Relaxed structures: P21/m TiS3(001) on R-3c InF3(01-12)

5 cells of TiS3(001) on 3 of InF3(01-12), with [100] along [2-1-10]; the film is strained by +1.9% and +1.3% in the plane and −0.6% along its normal. The learned potential PET-MAD placed the film on the substrate, for up to three pairs of terminations. DFT then relaxed up to 6 Å on each side of the interface, with the rest of the substrate held and the rest of the film rigid, and the same atoms of each slab alone.

The interface (90 F, 30 In, 90 S and 30 Ti atoms), relaxed in r2SCAN+rVV10:
240
Lattice="5.0827 0 0 0 17.2384 0 0 0 57.6" pbc="T T F"
F 1.65 5.462 7.004
F 1.65 11.208 7.004
F 1.65 16.954 7.004
F 3.549 3.515 8.175
F 3.549 9.261 8.175
F 3.549 15.007 8.175
F 4.266 0.676 8.264
F 4.266 6.422 8.264
F 4.266 12.168 8.264
In 2.543 5.303 8.727
In 2.543 11.05 8.727
In 2.543 16.796 8.727
In 5.052 2.406 8.975
In 5.052 8.152 8.975
In 5.052 13.898 8.975
F 1.706 1.412 9.383
F 1.706 7.158 9.383
F 1.706 12.904 9.383
F 0.923 4.131 9.454
F 0.923 9.877 9.454
F 0.923 15.624 9.454
F 3.249 5.039 10.695
F 3.249 10.785 10.695
F 3.249 16.532 10.695
F 4.193 2.148 10.819
F 4.193 7.894 10.819
F 4.193 13.64 10.819
F 0.872 0.094 12.053
F 1.653 2.966 12.058
F 0.872 5.84 12.053
F 1.653 8.713 12.058
F 0.872 11.586 12.053
F 1.653 14.459 12.058
In 0 1.875 12.658
In 2.541 4.748 12.658
In 0 7.622 12.658
In 2.541 10.495 12.658
In 0 13.368 12.658
In 2.541 16.241 12.658
F 3.409 0.795 13.258
F 4.215 3.668 13.258
F 3.409 6.541 13.258
F 4.215 9.414 13.258
F 3.409 12.287 13.258
F 4.215 15.16 13.258
F 0.805 1.563 14.55
F 1.736 4.436 14.55
F 0.805 7.309 14.55
F 1.736 10.182 14.55
F 0.805 13.055 14.55
F 1.736 15.928 14.55
F 3.409 2.331 15.843
F 4.215 5.204 15.843
F 3.409 8.077 15.843
F 4.215 10.95 15.843
F 3.409 13.823 15.843
F 4.215 16.696 15.843
In 0 1.25 16.443
In 2.541 4.123 16.443
In 0 6.996 16.443
In 2.541 9.87 16.443
In 0 12.743 16.443
In 2.541 15.616 16.443
F 1.673 0.17 17.042
F 0.868 3.043 17.042
F 1.673 5.916 17.042
F 0.868 8.789 17.042
F 1.673 11.662 17.042
F 0.868 14.535 17.042
F 4.277 0.938 18.335
F 3.347 3.811 18.335
F 4.277 6.684 18.335
F 3.347 9.557 18.335
F 4.277 12.43 18.335
F 3.347 15.303 18.335
F 1.673 1.705 19.627
F 0.868 4.579 19.627
F 1.673 7.452 19.627
F 0.868 10.325 19.627
F 1.673 13.198 19.627
F 0.868 16.071 19.627
In 5.079 0.611 20.198
In 2.545 3.494 20.226
In 0.009 6.378 20.192
In 2.535 9.256 20.245
In 2.535 14.973 20.231
In 5.078 12.12 20.252
F 3.308 11.118 20.613
F 4.287 14.001 20.721
F 4.21 2.394 20.831
F 3.436 5.273 20.815
F 4.161 8.1 20.834
F 3.44 16.763 20.844
F 0.851 0.303 22.071
F 0.846 6.084 22.078
F 1.686 8.783 22.102
F 1.83 3.159 22.163
F 0.655 11.834 22.181
F 1.772 14.859 22.177
F 3.305 12.681 22.841
F 3.953 9.905 22.852
F 4.128 4.251 23.4
F 3.505 1.013 23.5
F 4.108 15.473 23.911
In 0.121 17.194 23.943
In 2.645 2.883 24.048
In 0.125 5.88 23.972
F 3.537 7.058 24.016
In 2.529 8.926 24.006
In 4.625 11.55 24.037
In 2.463 14.161 24.03
F 1.229 10.439 24.536
F 0.984 1.696 24.57
F 1.591 4.645 24.626
F 0.748 13.207 24.565
F 1.045 7.58 24.651
F 1.585 15.996 24.725
F 3.718 10.013 25.314
F 3.435 12.864 25.327
F 3.608 2.772 25.746
S 0.089 4.59 27.506
S 0.056 1.016 27.555
S 2.053 7.978 27.585
S 0.071 11.438 27.589
S 2.068 14.836 27.603
S 0.031 14.868 27.622
S 2.089 1.052 27.669
S 2.116 4.527 27.718
S 0.014 7.989 27.651
S 2.101 11.405 27.69
Ti 1.027 2.793 29.087
Ti 1.052 6.256 29.116
Ti 1.048 9.707 29.117
Ti 1.053 13.131 29.115
Ti 1.054 16.576 29.113
S 3.589 2.797 29.974
S 3.591 6.248 29.989
S 3.591 9.695 29.99
S 3.592 13.14 29.989
S 3.59 16.585 29.988
S 1.04 1.083 30.854
S 1.03 4.512 30.854
S 1.061 7.974 30.868
S 1.04 11.418 30.875
S 1.056 14.862 30.868
Ti 3.59 1.075 31.741
Ti 3.59 4.523 31.741
Ti 3.59 7.971 31.741
Ti 3.59 11.418 31.741
Ti 3.59 14.866 31.741
S 2.578 2.77 33.242
S 4.612 2.82 33.223
S 2.578 6.218 33.242
S 4.612 6.267 33.223
S 2.578 9.665 33.242
S 4.612 9.715 33.223
S 2.578 13.113 33.242
S 4.612 13.163 33.223
S 2.578 16.561 33.242
S 4.612 16.61 33.223
S 0.9 1.094 36.281
S 3.949 1.063 36.31
S 0.9 4.542 36.281
S 3.949 4.511 36.31
S 0.9 7.989 36.281
S 3.949 7.959 36.31
S 0.9 11.437 36.281
S 3.949 11.406 36.31
S 0.9 14.884 36.281
S 3.949 14.854 36.31
Ti 4.974 2.801 37.788
Ti 4.974 6.249 37.788
Ti 4.974 9.697 37.788
Ti 4.974 13.145 37.788
Ti 4.974 16.592 37.788
S 2.428 2.798 38.67
S 2.428 6.246 38.67
S 2.428 9.694 38.67
S 2.428 13.141 38.67
S 2.428 16.589 38.67
S 4.971 1.078 39.542
S 4.971 4.526 39.542
S 4.971 7.974 39.542
S 4.971 11.421 39.542
S 4.971 14.869 39.542
Ti 2.431 1.075 40.425
Ti 2.431 4.523 40.425
Ti 2.431 7.971 40.425
Ti 2.431 11.418 40.425
Ti 2.431 14.866 40.425
S 1.419 2.77 41.926
S 3.454 2.82 41.907
S 1.419 6.218 41.926
S 3.454 6.267 41.907
S 1.419 9.665 41.926
S 3.454 9.715 41.907
S 1.419 13.113 41.926
S 3.454 13.163 41.907
S 1.419 16.561 41.926
S 3.454 16.61 41.907
S 2.791 1.063 44.994
S 4.824 1.094 44.965
S 2.791 4.511 44.994
S 4.824 4.542 44.965
S 2.791 7.959 44.994
S 4.824 7.989 44.965
S 2.791 11.406 44.994
S 4.824 11.437 44.965
S 2.791 14.854 44.994
S 4.824 14.884 44.965
Ti 3.815 2.801 46.472
Ti 3.815 6.249 46.472
Ti 3.815 9.697 46.472
Ti 3.815 13.145 46.472
Ti 3.815 16.592 46.472
S 1.276 2.802 47.35
S 1.276 6.25 47.35
S 1.276 9.697 47.35
S 1.276 13.145 47.35
S 1.276 16.593 47.35
S 3.818 1.079 48.21
S 3.818 4.527 48.21
S 3.818 7.974 48.21
S 3.818 11.422 48.21
S 3.818 14.87 48.21
Ti 1.276 1.077 49.095
Ti 1.276 4.525 49.095
Ti 1.276 7.973 49.095
Ti 1.276 11.42 49.095
Ti 1.276 14.868 49.095
S 0.258 2.792 50.578
S 2.292 2.812 50.584
S 0.258 6.239 50.578
S 2.292 6.26 50.584
S 0.258 9.687 50.578
S 2.292 9.708 50.584
S 0.258 13.135 50.578
S 2.292 13.156 50.584
S 0.258 16.582 50.578
S 2.292 16.603 50.584

The strained slab of P21/m TiS3(001) alone (90 S and 30 Ti atoms), relaxed in r2SCAN+rVV10:
120
Lattice="5.0827 0 0 0 17.2384 0 0 0 36" pbc="T T F"
S 0.014 1.081 6.513
S 2.051 1.071 6.508
S 0.014 4.528 6.513
S 2.051 4.519 6.509
S 0.014 7.976 6.513
S 2.051 7.966 6.509
S 0.014 11.424 6.513
S 2.051 11.414 6.508
S 0.015 14.871 6.513
S 2.051 14.861 6.509
Ti 1.035 2.8 8.002
Ti 1.035 6.247 8.002
Ti 1.035 9.695 8.002
Ti 1.035 13.143 8.002
Ti 1.035 16.59 8.002
S 3.574 2.8 8.881
S 3.574 6.247 8.881
S 3.574 9.695 8.881
S 3.574 13.143 8.881
S 3.574 16.59 8.881
S 1.035 1.076 9.758
S 1.035 4.524 9.758
S 1.035 7.971 9.758
S 1.035 11.419 9.758
S 1.035 14.867 9.758
Ti 3.574 1.077 10.636
Ti 3.574 4.525 10.636
Ti 3.574 7.973 10.636
Ti 3.574 11.42 10.636
Ti 3.574 14.868 10.636
S 2.563 2.772 12.137
S 4.597 2.822 12.118
S 2.563 6.219 12.137
S 4.597 6.269 12.118
S 2.563 9.667 12.137
S 4.597 9.717 12.118
S 2.563 13.115 12.137
S 4.597 13.165 12.118
S 2.563 16.562 12.137
S 4.597 16.612 12.118
S 0.884 1.096 15.176
S 3.934 1.065 15.205
S 0.884 4.543 15.176
S 3.934 4.513 15.205
S 0.884 7.991 15.176
S 3.934 7.96 15.205
S 0.884 11.439 15.176
S 3.934 11.408 15.205
S 0.884 14.886 15.176
S 3.934 14.856 15.205
Ti 4.958 2.803 16.682
Ti 4.958 6.251 16.682
Ti 4.958 9.699 16.682
Ti 4.958 13.146 16.682
Ti 4.958 16.594 16.682
S 2.413 2.8 17.565
S 2.413 6.248 17.565
S 2.413 9.696 17.565
S 2.413 13.143 17.565
S 2.413 16.591 17.565
S 4.956 1.08 18.437
S 4.956 4.528 18.437
S 4.956 7.976 18.437
S 4.956 11.423 18.437
S 4.956 14.871 18.437
Ti 2.416 1.077 19.32
Ti 2.416 4.525 19.32
Ti 2.416 7.973 19.32
Ti 2.416 11.42 19.32
Ti 2.416 14.868 19.32
S 1.404 2.772 20.821
S 3.439 2.822 20.802
S 1.404 6.219 20.821
S 3.439 6.269 20.802
S 1.404 9.667 20.821
S 3.439 9.717 20.802
S 1.404 13.115 20.821
S 3.439 13.165 20.802
S 1.404 16.562 20.821
S 3.439 16.612 20.802
S 2.776 1.065 23.889
S 4.809 1.096 23.86
S 2.776 4.513 23.889
S 4.809 4.543 23.86
S 2.776 7.96 23.889
S 4.809 7.991 23.86
S 2.776 11.408 23.889
S 4.809 11.439 23.86
S 2.776 14.856 23.889
S 4.809 14.886 23.86
Ti 3.8 2.803 25.366
Ti 3.8 6.251 25.366
Ti 3.8 9.699 25.366
Ti 3.8 13.146 25.366
Ti 3.8 16.594 25.366
S 1.261 2.804 26.244
S 1.261 6.251 26.244
S 1.261 9.699 26.244
S 1.261 13.147 26.244
S 1.261 16.594 26.244
S 3.803 1.081 27.105
S 3.803 4.528 27.105
S 3.803 7.976 27.105
S 3.803 11.424 27.105
S 3.803 14.871 27.105
Ti 1.26 1.079 27.989
Ti 1.26 4.527 27.989
Ti 1.26 7.974 27.989
Ti 1.26 11.422 27.989
Ti 1.26 14.87 27.989
S 0.243 2.793 29.473
S 2.276 2.814 29.479
S 0.243 6.241 29.473
S 2.276 6.262 29.479
S 0.243 9.689 29.473
S 2.276 9.71 29.479
S 0.243 13.136 29.473
S 2.276 13.158 29.479
S 0.243 16.584 29.473
S 2.276 16.605 29.479
